Relaxed surfaces of GdSAt (Pmmn)

Miller indices refer to the conventional cell with roughly a = 4.3 Å, b = 5.4 Å, c = 9.6 Å. A slab's termination, or an adsorbate's site, needn't be the most stable one. Unless it was free, the lattice is the bulk crystal's, which may come from another functional.

A (001) slab (8 At, 8 Gd and 8 S atoms), relaxed in r2SCAN+rVV10:
24
Lattice="6.8597 0 0 -1.5461 6.6832 0 0 0 32.0904" pbc="T T F"
At 1.715 0 7.809
At 4.372 3.342 7.809
Gd 3.043 1.671 10.135
Gd -1.16 5.012 10.135
S 5.145 0 10.667
S 0.942 3.342 10.667
S 1.715 0 11.89
S 4.372 3.342 11.89
Gd -0.387 1.671 12.42
Gd 2.27 5.012 12.42
At 5.145 0 14.744
At 0.942 3.342 14.744
At 1.715 0 17.347
At 4.372 3.342 17.347
Gd 3.043 1.671 19.671
Gd -1.16 5.012 19.671
S 5.145 0 20.2
S 0.942 3.342 20.2
S 1.715 0 21.423
S 4.372 3.342 21.423
Gd -0.387 1.671 21.955
Gd 2.27 5.012 21.955
At 5.145 0 24.281
At 0.942 3.342 24.281
